Relaxed structures from a DFT study of Mg on Sn's site in SnO2 (P42/mnm)

They can include metastable forms and reference structures, such as a clean host or a free molecule. Learned potentials proposed many of the starting structures, and made any amorphous part.

A periodic cell (MgO80Sn39, net moment 2 μB), relaxed in HSEsol:
120
Lattice="9.4363 -4.7181 -6.3447 -4.7181 -9.4363 6.3447 -9.4363 4.7181 -6.3447" pbc="T T T"
O 0.95 -0.948 -11.053
O 1.467 -3.31 -9.5
O -1.448 -1.41 -9.528
Sn 0.091 -0.086 -9.497
O -3.254 1.434 -9.539
O -3.805 -5.619 -7.933
O -0.904 -3.785 -7.933
O 3.833 -3.812 -7.922
Sn -2.354 -2.351 -7.937
Sn 2.385 -2.389 -7.925
O -3.799 -0.913 -7.929
O 0.949 -0.944 -7.888
O -5.621 0.917 -7.939
O -3.324 -7.969 -6.345
O 3.277 -6.175 -6.345
O -1.439 -6.146 -6.345
Sn -4.705 -4.709 -6.345
Sn -0.001 -4.716 -6.345
Sn 4.736 -4.747 -6.345
O -3.269 -3.263 -6.345
O 1.473 -3.309 -6.345
O 6.181 -3.276 -6.345
O -6.164 -1.441 -6.345
O -1.441 -1.436 -6.345
Sn -4.72 0.007 -6.345
O -7.971 1.417 -6.345
O -3.247 1.429 -6.345
Mg -9.286 4.568 -6.345
O -5.634 -8.515 -4.771
O -0.919 -8.534 -4.772
O 3.789 -8.53 -4.754
Sn -2.379 -7.096 -4.79
Sn 2.35 -7.084 -4.76
Sn 7.108 -7.064 -4.787
Sn -7.138 -7.007 -4.763
O -3.805 -5.619 -4.757
O 0.91 -5.645 -4.763
O 5.641 -5.638 -4.754
O -5.641 -3.801 -4.764
O -0.904 -3.785 -4.757
O 3.833 -3.812 -4.768
Sn -7.082 -2.357 -4.759
Sn -2.354 -2.351 -4.753
Sn 2.385 -2.389 -4.765
O -8.531 -0.929 -4.755
O -3.799 -0.913 -4.76
O 0.949 -0.944 -4.802
O -5.621 0.917 -4.751
Sn -7.082 2.357 -4.751
O -1.416 -10.902 -3.156
Sn -0.016 -9.427 -3.185
Sn 4.728 -9.417 -3.169
O -3.309 -7.977 -3.187
O 1.436 -7.995 -3.171
O 6.175 -7.976 -3.185
O -6.149 -6.169 -3.194
O -1.459 -6.168 -3.194
O 3.274 -6.169 -3.175
Sn -9.452 -4.709 -3.16
Sn -4.709 -4.699 -3.176
Sn -0.002 -4.73 -3.178
Sn 4.722 -4.729 -3.172
O -8 -3.277 -3.174
O -3.261 -3.258 -3.16
O 1.467 -3.31 -3.19
O -10.895 -1.45 -3.151
O -6.162 -1.451 -3.17
O -1.448 -1.41 -3.162
Sn 0.091 -0.086 -3.193
Sn -9.439 -0.011 -3.167
Sn -4.715 -0.011 -3.173
O -3.254 1.434 -3.151
Sn 2.298 -11.725 -1.582
O 0.891 -10.307 -1.574
O -5.606 -8.542 -1.612
O -0.947 -8.508 -1.603
O 3.795 -8.519 -1.581
Sn -7.052 -7.096 -1.594
Sn -2.374 -7.056 -1.596
Sn 2.354 -7.075 -1.586
O -8.5 -5.646 -1.597
O -3.815 -5.628 -1.591
O 0.905 -5.647 -1.59
O -10.355 -3.816 -1.573
O -5.647 -3.812 -1.592
O -0.908 -3.81 -1.592
Sn -11.816 -2.378 -1.555
Sn -7.086 -2.366 -1.585
Sn 2.354 -2.361 -1.594
Sn -2.328 -2.346 -1.558
O -8.527 -0.927 -1.582
O -3.795 -0.92 -1.591
O 0.95 -0.948 -1.637
O -1.42 -10.894 0
O 3.278 -10.884 0
Sn -4.718 -9.428 0
Sn -0.052 -9.388 0
O -3.277 -7.981 0
O 1.427 -7.984 0
O -10.855 -6.193 0
O -6.142 -6.183 0
O -1.45 -6.156 0
Sn -9.426 -4.749 0
Sn -4.724 -4.712 0
Sn 0.006 -4.718 0
O -7.992 -3.292 0
O -3.281 -3.288 0
O -1.454 -1.409 0
O 0.891 -10.307 1.574
O -5.606 -8.542 1.612
O -0.947 -8.508 1.602
Sn -7.052 -7.096 1.594
Sn -2.374 -7.056 1.596
O -8.5 -5.646 1.597
O -3.815 -5.628 1.591
O -0.908 -3.81 1.591
O -1.416 -10.902 3.155
O -3.309 -7.977 3.186
O -6.149 -6.169 3.194
O -5.634 -8.515 4.77

A periodic cell (MgO80Sn39, charge -1, net moment 1 μB), relaxed in HSEsol:
120
Lattice="9.4363 -4.7181 -6.3447 -4.7181 -9.4363 6.3447 -9.4363 4.7181 -6.3447" pbc="T T T"
O 0.927 -0.928 -11.075
O 1.449 -3.295 -9.501
O -1.456 -1.412 -9.523
Sn 0.086 -0.086 -9.498
O -3.26 1.439 -9.533
O -3.808 -5.616 -7.933
O -0.911 -3.782 -7.931
O 3.81 -3.817 -7.92
Sn 2.377 -2.386 -7.921
Sn -2.365 -2.347 -7.934
O -3.813 -0.907 -7.93
O 0.943 -0.942 -7.883
O -5.638 0.926 -7.937
O -1.432 -6.15 -6.351
O -3.262 1.439 -6.354
O -3.291 -7.973 -6.318
O 3.275 -6.168 -6.342
Sn -4.711 -4.718 -6.34
Sn -0.006 -4.717 -6.344
Sn 4.731 -4.729 -6.338
O -3.276 -3.266 -6.343
O 1.452 -3.29 -6.336
O 6.161 -3.267 -6.323
O -6.169 -1.437 -6.344
O -1.449 -1.438 -6.344
Sn -4.733 0.019 -6.344
O -7.975 1.415 -6.342
O -5.644 -8.507 -4.757
O 3.798 -8.519 -4.761
Sn -2.359 -7.102 -4.782
Sn 2.351 -7.082 -4.759
Sn 7.094 -7.07 -4.782
Sn -7.141 -7.005 -4.763
O -3.791 -5.617 -4.751
O 0.907 -5.646 -4.759
O -5.637 -3.797 -4.756
O -0.917 -3.8 -4.757
O 3.807 -3.8 -4.765
Sn -7.081 -2.356 -4.757
Sn 2.352 -2.356 -4.753
O -8.531 -0.928 -4.755
O -3.813 -0.912 -4.766
O -5.646 0.921 -4.754
Sn -7.103 2.378 -4.756
O -0.895 -8.536 -4.746
O 5.623 -5.637 -4.744
Sn -2.363 -2.355 -4.75
O 0.915 -0.915 -4.75
O -1.425 -10.9 -3.154
Sn 0.023 -9.467 -3.169
Sn 4.718 -9.424 -3.173
O -3.301 -7.984 -3.179
O 1.45 -8.005 -3.168
O 6.168 -7.98 -3.181
O -6.146 -6.17 -3.191
O -1.451 -6.172 -3.183
O 3.267 -6.163 -3.173
Sn -9.459 -4.7 -3.16
Sn -4.701 -4.703 -3.172
Sn -0.005 -4.724 -3.174
Sn 4.704 -4.713 -3.172
O -8 -3.27 -3.17
O -3.271 -3.258 -3.151
O 1.466 -3.316 -3.185
O -6.162 -1.445 -3.171
O -1.451 -1.444 -3.183
Sn -9.444 -0.011 -3.164
Sn -4.718 0.005 -3.176
O -3.294 1.459 -3.182
O -10.885 -1.451 -3.144
Sn 2.409 -11.839 -1.588
O 0.939 -10.366 -1.571
O -5.606 -8.545 -1.604
O -0.92 -8.526 -1.601
O 3.808 -8.509 -1.579
Sn -7.052 -7.093 -1.595
Sn -2.362 -7.075 -1.592
Sn 2.357 -7.077 -1.585
O 0.903 -5.65 -1.587
O -8.501 -5.636 -1.597
O -3.809 -5.641 -1.59
O -10.354 -3.808 -1.572
O -5.648 -3.815 -1.592
O -0.914 -3.809 -1.588
Sn -11.84 -2.388 -1.555
Sn -7.079 -2.361 -1.584
Sn -2.323 -2.318 -1.558
Sn 2.334 -2.341 -1.591
O -8.514 -0.913 -1.58
O -3.809 -0.91 -1.59
O 0.943 -0.945 -1.634
Mg 0.069 -0.069 -0.061
O -1.432 -10.889 0.005
O 3.273 -10.87 0.02
Sn -4.718 -9.432 0.023
Sn -0.013 -9.427 -0.013
O -3.27 -7.988 0
O 1.441 -7.993 0
O -10.854 -6.189 0.002
O -6.146 -6.173 -0.008
O -1.444 -6.16 -0.003
Sn -9.435 -4.737 0.001
Sn -4.716 -4.715 -0.003
Sn 0.002 -4.713 0.001
O -7.993 -3.284 -0.002
O -3.287 -3.285 -0.008
O -1.461 -1.43 0.026
O 0.896 -10.307 1.59
O -5.627 -8.521 1.596
O -0.919 -8.51 1.581
Sn -7.063 -7.085 1.587
Sn -2.358 -7.065 1.596
O -8.502 -5.641 1.579
O -3.803 -5.627 1.588
O -0.918 -3.82 1.596
O -1.411 -10.901 3.159
Sn -4.714 -9.436 3.227
O -3.266 -7.986 3.164
O -6.171 -6.135 3.164
O -5.631 -8.518 4.741

A periodic cell (MgO80Sn39, charge -2), relaxed in HSEsol:
120
Lattice="9.4363 -4.7181 -6.3447 -4.7181 -9.4363 6.3447 -9.4363 4.7181 -6.3447" pbc="T T T"
O 0.923 -0.929 -11.075
Sn 0 0 -9.575
O 1.45 -3.304 -9.505
O -1.459 -1.445 -9.504
O -3.301 1.464 -9.503
O -3.795 -5.616 -7.938
O -0.922 -3.797 -7.931
O 3.784 -3.804 -7.923
Sn -2.373 -2.352 -7.937
Sn 2.345 -2.354 -7.933
O -3.825 -0.907 -7.924
O 0.909 -0.913 -7.934
O -5.662 0.928 -7.933
O -3.256 -7.982 -6.344
O -1.425 -6.153 -6.344
O 3.275 -6.161 -6.344
Sn -4.717 -4.727 -6.344
Sn -0.01 -4.717 -6.344
Sn 4.726 -4.711 -6.344
O -3.281 -3.27 -6.344
O 1.431 -3.273 -6.344
O 6.135 -3.25 -6.344
O -6.173 -1.434 -6.344
O -1.457 -1.441 -6.345
Sn -4.744 0.029 -6.344
Sn 0 0 -6.344
O -7.978 1.413 -6.344
O -3.275 1.447 -6.344
O 3.798 -8.521 -4.761
Sn -7.034 -7.113 -4.757
Sn -2.383 -7.112 -4.783
Sn 2.359 -7.077 -4.76
Sn 7.101 -7.042 -4.783
O -3.795 -5.616 -4.751
O 0.919 -5.634 -4.761
O -5.623 -3.786 -4.758
O -0.922 -3.797 -4.758
O 3.784 -3.804 -4.766
Sn -7.077 -2.359 -4.758
Sn -2.373 -2.352 -4.752
Sn 2.345 -2.354 -4.756
O -8.532 -0.932 -4.757
O -3.825 -0.907 -4.765
O 0.909 -0.913 -4.755
O -5.662 0.928 -4.756
Sn -7.121 2.395 -4.757
O -5.642 -8.507 -4.731
O -0.894 -8.528 -4.747
O 5.612 -5.626 -4.747
O -1.418 -10.9 -3.158
Sn 0.016 -9.457 -3.169
Sn 4.727 -9.429 -3.176
O -3.26 -7.992 -3.159
O 1.45 -7.997 -3.172
O 6.16 -7.981 -3.19
O -1.442 -6.174 -3.19
O 3.268 -6.157 -3.172
O -6.169 -6.133 -3.16
Sn -9.42 -4.739 -3.175
Sn -4.71 -4.711 -3.168
Sn -0.009 -4.725 -3.176
Sn 4.702 -4.698 -3.169
O -7.986 -3.279 -3.172
O -3.276 -3.263 -3.154
O 1.45 -3.304 -3.184
O -10.878 -1.456 -3.154
O -6.169 -1.439 -3.172
O -1.459 -1.445 -3.185
Sn -9.445 -0.007 -3.168
Sn -4.734 0.021 -3.175
O -3.301 1.464 -3.186
Sn 0 0 -3.114
Sn 2.402 -11.832 -1.587
O 0.943 -10.364 -1.588
O -5.628 -8.523 -1.589
O -0.893 -8.529 -1.58
O 3.814 -8.504 -1.587
Sn -7.063 -7.082 -1.588
Sn -2.346 -7.085 -1.592
Sn 2.359 -7.077 -1.586
O 0.904 -5.65 -1.587
O -8.503 -5.632 -1.578
O -3.797 -5.64 -1.586
O -10.33 -3.81 -1.597
O -5.638 -3.803 -1.583
O -0.924 -3.821 -1.593
Sn -11.82 -2.394 -1.561
Sn -7.077 -2.359 -1.584
Sn -2.335 -2.324 -1.562
Sn 2.316 -2.323 -1.587
O -8.517 -0.916 -1.583
O -3.825 -0.908 -1.597
O 0.923 -0.929 -1.613
O -1.443 -10.884 0
O 3.26 -10.849 0
Sn 0.025 -9.465 0
O -3.262 -7.995 0
O 1.454 -8.002 0
O -10.854 -6.187 0
O -6.15 -6.164 0
O -1.438 -6.166 0
Sn -9.445 -4.726 0
Sn -4.709 -4.719 0
Sn -0.001 -4.709 0
O -7.993 -3.276 0
O -3.293 -3.284 0
O -1.463 -1.454 0
Mg 0 0 0
O 0.943 -10.364 1.589
O -5.628 -8.523 1.589
O -0.893 -8.529 1.58
Sn -7.063 -7.082 1.589
Sn -2.346 -7.085 1.593
O -8.503 -5.632 1.579
O -3.797 -5.64 1.587
O -0.924 -3.82 1.593
O -1.418 -10.9 3.158
O -3.26 -7.992 3.159
O -6.169 -6.133 3.161
O -5.642 -8.507 4.731
